Relaxed structures from a DFT study of interstitial Li at the In core of the Lomer edge dislocation in InP (F-43m)

They can include metastable forms and reference structures, such as a clean host or a free molecule. Learned potentials proposed many of the starting structures, and made any amorphous part.

The defect in the dipole's cell (In280LiP280, charge +1), relaxed in r2SCAN:
561
Lattice="20.6708 -20.9767 -2.0937 20.6722 20.9767 2.0832 0 0 16.707" pbc="T T T"
In 20.701 -18.762 -0.005
P 22.857 -17.256 -0.006
P 18.727 -17.209 -0.005
In 21.263 -12.773 -0.006
In 25.396 -12.801 -0.007
In 17.212 -12.653 -0.004
In 13.132 -12.456 -0.004
P 23.346 -11.26 -0.006
P 27.554 -11.346 -0.007
P 19.281 -11.201 -0.005
P 11.022 -11.102 -0.004
P 15.233 -11.105 -0.004
In 13.104 -6.997 -0.001
In 8.932 -6.925 -0.003
In 17.199 -6.833 -0.004
In 21.204 -6.74 -0.006
In 25.359 -6.735 -0.007
In 29.583 -6.651 -0.008
In 33.804 -6.651 -0.009
P 11.039 -5.543 -0.005
P 6.931 -5.427 -0.003
P 15.095 -5.418 -0.004
P 19.123 -5.222 -0.005
P 23.236 -5.223 -0.006
P 27.415 -5.174 -0.007
P 35.97 -5.175 -0.009
P 31.693 -5.06 -0.008
Li 13.008 -3.974 0.001
In 9.615 -1.23 -0.001
In 12.35 -1.109 -0.006
In 1.56 -0.765 -0.001
In 5.707 -0.842 -0.002
In 16.326 -0.842 -0.003
In 20.482 -0.763 -0.005
In 24.689 -0.733 -0.006
In 38.697 -0.735 -0.01
In 28.969 -0.647 -0.008
In 34.418 -0.648 -0.009
P 20.227 -20.207 2.083
In 23.123 -15.782 2.082
In 19.004 -15.745 2.083
P 25.279 -14.31 2.082
P 21.109 -14.248 2.082
P 17.118 -14.083 2.084
In 19.299 -9.753 2.081
In 23.366 -9.759 2.082
In 27.55 -9.796 2.081
In 11.015 -9.708 2.088
In 15.229 -9.713 2.088
P 8.927 -8.321 2.086
P 13.125 -8.348 2.103
P 25.452 -8.255 2.081
P 17.266 -8.25 2.083
P 21.314 -8.217 2.083
P 29.622 -8.205 2.081
In 10.969 -4.145 2.141
In 7.039 -4.016 2.091
In 18.914 -3.764 2.088
In 23.023 -3.737 2.083
In 27.265 -3.661 2.081
In 36.122 -3.663 2.079
In 31.694 -3.51 2.08
P 9.055 -2.575 2.09
P 12.963 -2.596 2.056
P 5.243 -2.274 2.088
P 16.807 -2.264 2.091
P 20.888 -2.216 2.084
P 25.05 -2.204 2.082
P 38.337 -2.206 2.078
P 29.366 -2.114 2.081
P 34.021 -2.115 2.079
In 8.502 2.015 2.088
In 13.537 2.032 2.093
In 4.208 2.186 2.089
In 17.836 2.188 2.084
In 22.015 2.217 2.083
In 37.283 2.25 2.078
In 26.104 2.251 2.082
In 29.917 2.759 2.08
In 33.47 2.758 2.08
P 11.021 3.214 2.086
P 6.457 3.615 2.087
P 15.588 3.618 2.086
P 19.857 3.721 2.083
P 23.988 3.77 2.082
P 27.81 4.073 2.081
P 35.577 4.071 2.079
P 31.694 4.473 2.08
In 8.945 8.014 2.086
In 13.1 8.015 2.086
In 17.319 8.176 2.084
In 21.454 8.205 2.083
In 25.506 8.331 2.081
In 29.581 8.523 2.081
P 11.022 9.609 2.086
P 15.161 9.63 2.085
P 19.369 9.716 2.084
P 23.434 9.778 2.082
P 27.485 9.88 2.081
In 25.522 14.144 2.081
In 17.357 14.241 2.084
In 21.512 14.237 2.083
P 19.477 15.752 2.083
P 23.589 15.751 2.082
In 15.033 -4.011 2.155
In 20.702 -18.763 4.171
P 22.858 -17.257 4.17
P 18.728 -17.209 4.171
In 21.263 -12.772 4.17
In 25.397 -12.802 4.17
In 17.213 -12.652 4.173
In 13.132 -12.454 4.174
P 23.347 -11.26 4.17
P 27.554 -11.347 4.169
P 19.282 -11.199 4.17
P 11.02 -11.103 4.177
P 15.234 -11.106 4.178
In 8.935 -6.927 4.183
In 13.096 -6.93 4.182
In 17.207 -6.839 4.18
In 21.21 -6.741 4.173
In 25.362 -6.735 4.17
In 29.584 -6.651 4.169
In 33.804 -6.651 4.168
P 11.019 -5.558 4.201
P 15.116 -5.453 4.202
P 6.928 -5.433 4.177
P 19.132 -5.226 4.174
P 23.241 -5.223 4.171
P 27.417 -5.174 4.169
P 35.97 -5.175 4.168
P 31.694 -5.06 4.169
In 9.635 -1.224 4.182
In 12.376 -1.214 4.176
In 1.562 -0.765 4.177
In 5.715 -0.842 4.178
In 16.33 -0.834 4.184
In 20.482 -0.763 4.174
In 24.689 -0.733 4.171
In 38.698 -0.735 4.167
In 28.969 -0.647 4.169
In 34.419 -0.648 4.168
P 7.931 0.621 4.176
P 14.107 0.61 4.165
P 3.748 0.741 4.176
P 18.297 0.744 4.174
P 22.488 0.772 4.171
P 26.702 0.83 4.17
P 36.686 0.829 4.167
P 30.577 1.378 4.168
P 32.81 1.377 4.168
In 11.022 4.811 4.177
In 6.653 5.108 4.176
In 15.391 5.111 4.175
In 19.593 5.196 4.172
In 23.714 5.235 4.171
In 27.695 5.506 4.169
In 35.692 5.504 4.168
In 31.693 5.824 4.169
P 8.92 6.446 4.175
P 13.124 6.446 4.174
P 17.436 6.667 4.173
P 21.606 6.729 4.171
P 25.599 6.898 4.169
P 29.588 7.134 4.169
P 33.799 7.134 4.169
In 11.023 11.171 4.174
In 15.167 11.181 4.173
In 19.351 11.218 4.172
In 23.418 11.224 4.17
In 27.495 11.284 4.167
P 17.263 12.721 4.173
P 25.444 12.726 4.17
P 13.094 12.771 4.173
P 21.401 12.759 4.171
In 19.694 17.238 4.172
In 23.807 17.213 4.172
P 21.828 18.759 4.171
P 20.227 -20.207 6.26
In 23.123 -15.782 6.258
In 19.004 -15.745 6.26
P 25.28 -14.31 6.258
P 21.11 -14.248 6.258
P 17.119 -14.083 6.261
In 19.303 -9.758 6.261
In 23.368 -9.759 6.259
In 27.551 -9.797 6.258
In 11.018 -9.698 6.264
In 15.223 -9.7 6.263
P 8.917 -8.332 6.267
P 13.123 -8.335 6.266
P 17.275 -8.259 6.265
P 25.454 -8.255 6.258
P 21.317 -8.219 6.26
P 29.622 -8.205 6.257
In 11.019 -4.126 6.276
In 7.055 -4.013 6.265
In 14.985 -4.009 6.275
In 18.906 -3.761 6.263
In 23.022 -3.737 6.26
In 27.265 -3.661 6.258
In 36.123 -3.662 6.256
In 31.694 -3.509 6.257
P 9.07 -2.579 6.268
P 12.97 -2.578 6.255
P 5.25 -2.277 6.264
P 16.794 -2.277 6.264
P 20.886 -2.217 6.261
P 25.05 -2.204 6.259
P 38.338 -2.205 6.255
P 29.366 -2.114 6.258
P 34.022 -2.115 6.256
In 8.503 2.015 6.265
In 13.537 2.009 6.26
In 4.208 2.186 6.265
In 17.836 2.189 6.262
In 22.014 2.217 6.26
In 37.284 2.25 6.255
In 26.104 2.251 6.258
In 29.917 2.759 6.257
In 33.47 2.758 6.257
P 11.022 3.208 6.261
P 6.458 3.614 6.263
P 15.582 3.609 6.259
P 19.858 3.722 6.261
P 23.988 3.769 6.259
P 27.81 4.073 6.257
P 35.577 4.071 6.256
P 31.694 4.472 6.257
In 8.945 8.012 6.263
In 13.1 8.013 6.263
In 17.318 8.175 6.262
In 21.453 8.205 6.259
In 25.506 8.332 6.256
In 29.58 8.524 6.258
P 11.022 9.608 6.262
P 15.161 9.63 6.261
P 19.368 9.715 6.261
P 23.433 9.778 6.258
P 27.485 9.881 6.256
In 25.519 14.145 6.26
In 17.356 14.241 6.261
In 21.509 14.236 6.26
P 19.475 15.753 6.26
P 23.585 15.75 6.26
In 20.702 -18.762 8.348
P 22.857 -17.256 8.347
P 18.728 -17.209 8.348
In 21.265 -12.775 8.348
In 25.398 -12.802 8.347
In 17.212 -12.651 8.349
In 13.132 -12.452 8.35
P 23.348 -11.261 8.347
P 27.555 -11.347 8.346
P 19.285 -11.204 8.348
P 15.234 -11.104 8.349
In 17.196 -6.831 8.349
In 21.207 -6.74 8.348
In 25.362 -6.735 8.347
In 29.584 -6.651 8.346
In 33.804 -6.651 8.345
P 15.111 -5.439 8.35
P 19.13 -5.227 8.348
P 23.241 -5.223 8.348
P 27.417 -5.174 8.346
P 35.97 -5.175 8.344
P 31.694 -5.06 8.345
In 12.39 -1.219 8.349
In 16.325 -0.839 8.349
In 20.481 -0.762 8.348
In 24.689 -0.733 8.347
In 38.699 -0.735 8.343
In 28.969 -0.647 8.346
In 34.419 -0.647 8.344
P 14.11 0.617 8.35
P 18.294 0.741 8.348
P 22.488 0.772 8.348
P 26.702 0.831 8.347
P 36.686 0.829 8.344
P 30.577 1.379 8.345
P 32.809 1.377 8.345
In 15.387 5.103 8.349
In 19.593 5.197 8.348
In 23.713 5.235 8.347
In 27.694 5.506 8.346
In 35.692 5.504 8.345
In 31.693 5.825 8.345
P 17.432 6.663 8.349
P 21.606 6.73 8.348
P 25.598 6.898 8.345
P 29.587 7.134 8.346
P 33.799 7.133 8.345
In 15.166 11.181 8.35
In 19.35 11.218 8.349
In 23.415 11.223 8.347
In 27.489 11.278 8.347
P 17.263 12.721 8.349
P 25.441 12.724 8.347
P 21.399 12.758 8.348
In 19.696 17.238 8.348
In 23.811 17.214 8.348
P 21.83 18.758 8.348
P 11.021 -11.102 8.35
In 8.942 -6.921 8.35
In 13.094 -6.923 8.35
P 11.02 -5.546 8.35
P 6.929 -5.434 8.351
In 9.65 -1.216 8.353
In 1.563 -0.765 8.353
In 5.718 -0.841 8.351
P 7.932 0.62 8.352
P 3.749 0.74 8.353
In 11.023 4.807 8.351
In 6.654 5.107 8.352
P 8.921 6.444 8.351
P 13.123 6.444 8.35
In 11.023 11.171 8.351
P 13.094 12.771 8.35
P 20.227 -20.206 10.437
In 23.123 -15.782 10.436
In 19.004 -15.745 10.436
P 25.279 -14.31 10.435
P 21.11 -14.247 10.437
P 17.118 -14.083 10.437
In 19.304 -9.758 10.436
In 23.368 -9.759 10.435
In 27.551 -9.796 10.434
In 11.018 -9.699 10.436
In 15.223 -9.701 10.435
P 8.917 -8.332 10.434
P 13.123 -8.334 10.434
P 17.275 -8.259 10.433
P 25.454 -8.255 10.435
P 21.317 -8.219 10.436
P 29.622 -8.205 10.434
In 11.019 -4.127 10.426
In 7.054 -4.013 10.435
In 14.985 -4.008 10.424
In 18.906 -3.761 10.434
In 23.022 -3.737 10.435
In 27.266 -3.661 10.434
In 36.123 -3.662 10.433
In 31.694 -3.509 10.434
P 9.07 -2.579 10.437
P 12.969 -2.579 10.443
P 5.249 -2.277 10.439
P 16.794 -2.277 10.435
P 20.886 -2.217 10.436
P 25.05 -2.204 10.435
P 38.338 -2.205 10.432
P 29.366 -2.114 10.434
P 34.022 -2.115 10.433
In 8.503 2.015 10.438
In 13.537 2.009 10.439
In 4.208 2.186 10.44
In 17.836 2.189 10.435
In 22.014 2.218 10.436
In 37.284 2.25 10.432
In 26.104 2.251 10.435
In 29.917 2.76 10.434
In 33.47 2.758 10.433
P 11.022 3.209 10.44
P 6.457 3.614 10.441
P 15.582 3.609 10.44
P 19.857 3.722 10.437
P 23.988 3.77 10.436
P 27.81 4.073 10.434
P 35.577 4.071 10.433
P 31.694 4.473 10.434
In 8.945 8.012 10.439
In 13.1 8.013 10.438
In 17.318 8.175 10.436
In 21.452 8.205 10.436
In 25.503 8.329 10.435
In 29.581 8.525 10.434
P 11.022 9.608 10.439
P 15.161 9.63 10.438
P 19.367 9.715 10.437
P 23.431 9.777 10.435
P 27.48 9.875 10.434
In 25.52 14.146 10.435
In 17.356 14.241 10.438
In 21.51 14.237 10.436
P 19.476 15.753 10.437
P 23.586 15.75 10.436
In 20.701 -18.762 12.525
P 22.857 -17.256 12.524
P 18.727 -17.209 12.525
In 21.263 -12.772 12.526
In 25.397 -12.801 12.524
In 17.213 -12.652 12.525
In 13.132 -12.453 12.525
P 23.347 -11.26 12.524
P 27.554 -11.346 12.523
P 19.281 -11.199 12.528
P 11.02 -11.102 12.523
P 15.234 -11.105 12.522
In 8.934 -6.928 12.518
In 13.096 -6.931 12.519
In 17.208 -6.84 12.518
In 21.209 -6.74 12.523
In 25.362 -6.735 12.523
In 29.584 -6.651 12.522
In 33.804 -6.651 12.521
P 11.018 -5.56 12.5
P 15.117 -5.454 12.496
P 6.928 -5.433 12.524
P 19.132 -5.226 12.523
P 23.241 -5.223 12.524
P 27.417 -5.174 12.523
P 35.97 -5.175 12.521
P 31.694 -5.06 12.522
In 9.635 -1.223 12.523
In 12.376 -1.215 12.522
In 1.562 -0.765 12.529
In 5.714 -0.842 12.525
In 16.328 -0.834 12.515
In 20.482 -0.762 12.523
In 24.689 -0.733 12.524
In 38.698 -0.735 12.52
In 28.969 -0.647 12.523
In 34.418 -0.647 12.521
P 7.93 0.622 12.528
P 14.105 0.61 12.534
P 3.748 0.742 12.529
P 18.296 0.744 12.524
P 22.488 0.772 12.524
P 26.702 0.831 12.524
P 36.686 0.83 12.52
P 30.577 1.378 12.522
P 32.809 1.377 12.522
In 11.022 4.812 12.525
In 6.653 5.108 12.528
In 15.39 5.111 12.524
In 19.593 5.197 12.525
In 23.713 5.235 12.525
In 27.694 5.506 12.523
In 35.692 5.504 12.521
In 31.693 5.825 12.522
P 8.92 6.446 12.528
P 13.124 6.446 12.527
P 17.435 6.667 12.525
P 21.606 6.73 12.525
P 25.598 6.899 12.525
P 29.587 7.134 12.522
P 33.799 7.133 12.521
In 11.023 11.171 12.527
In 15.166 11.181 12.526
In 19.35 11.217 12.525
In 23.415 11.223 12.523
In 27.489 11.278 12.521
P 17.263 12.721 12.526
P 25.441 12.724 12.522
P 13.094 12.771 12.527
P 21.399 12.758 12.524
In 19.696 17.238 12.525
In 23.811 17.214 12.523
P 21.83 18.758 12.524
In 15.037 -4.014 14.544
P 20.225 -20.206 14.613
In 23.123 -15.782 14.613
In 19.003 -15.745 14.613
P 25.279 -14.31 14.612
P 21.109 -14.248 14.613
P 17.118 -14.083 14.614
In 19.298 -9.753 14.616
In 23.366 -9.759 14.612
In 27.55 -9.796 14.611
In 11.015 -9.707 14.612
In 15.228 -9.712 14.611
P 8.926 -8.321 14.615
P 13.125 -8.346 14.599
P 25.452 -8.254 14.612
P 17.266 -8.25 14.615
P 21.314 -8.217 14.613
P 29.621 -8.205 14.611
In 10.971 -4.143 14.557
In 7.038 -4.017 14.61
In 18.915 -3.763 14.609
In 23.023 -3.738 14.612
In 27.265 -3.661 14.611
In 36.122 -3.663 14.609
In 31.694 -3.51 14.61
P 9.054 -2.575 14.615
P 12.967 -2.597 14.642
P 5.244 -2.273 14.615
P 16.807 -2.263 14.61
P 20.889 -2.215 14.613
P 25.05 -2.204 14.612
P 38.337 -2.206 14.609
P 29.366 -2.114 14.611
P 34.021 -2.115 14.61
In 8.502 2.016 14.615
In 13.537 2.032 14.606
In 4.208 2.186 14.617
In 17.836 2.188 14.613
In 22.015 2.217 14.613
In 37.283 2.25 14.609
In 26.104 2.251 14.612
In 29.917 2.759 14.61
In 33.47 2.758 14.61
P 11.021 3.215 14.616
P 6.457 3.615 14.617
P 15.588 3.618 14.613
P 19.857 3.721 14.614
P 23.988 3.77 14.613
P 27.81 4.073 14.611
P 35.577 4.071 14.61
P 31.694 4.472 14.61
In 8.945 8.014 14.616
In 13.1 8.015 14.615
In 17.319 8.176 14.614
In 21.453 8.205 14.613
In 25.506 8.332 14.613
In 29.58 8.524 14.61
P 11.022 9.609 14.616
P 15.161 9.63 14.615
P 19.369 9.716 14.614
P 23.433 9.778 14.612
P 27.485 9.881 14.614
In 25.519 14.145 14.61
In 17.356 14.241 14.614
In 21.509 14.236 14.613
P 19.475 15.753 14.613
P 23.585 15.75 14.612
P 7.923 0.624 16.705
P 14.129 0.645 16.703
P 3.744 0.743 16.706
P 18.292 0.74 16.702
P 22.487 0.772 16.701
P 26.702 0.83 16.701
P 36.685 0.83 16.697
P 30.577 1.379 16.699
P 32.809 1.377 16.698
In 11.023 4.814 16.705
In 6.653 5.109 16.706
In 15.39 5.111 16.703
In 19.593 5.197 16.702
In 23.714 5.236 16.701
In 27.695 5.506 16.699
In 35.692 5.504 16.698
In 31.693 5.824 16.698
P 8.92 6.446 16.705
P 13.124 6.447 16.704
P 17.436 6.667 16.703
P 21.606 6.73 16.702
P 25.599 6.898 16.7
P 29.588 7.134 16.699
P 33.799 7.134 16.697
In 11.023 11.172 16.704
In 15.167 11.181 16.703
In 19.351 11.218 16.702
In 23.417 11.224 16.7
In 27.495 11.283 16.702
P 17.264 12.721 16.703
P 25.444 12.726 16.699
P 13.094 12.772 16.704
P 21.401 12.759 16.701
In 19.694 17.238 16.702
In 23.807 17.213 16.7
P 21.828 18.758 16.701
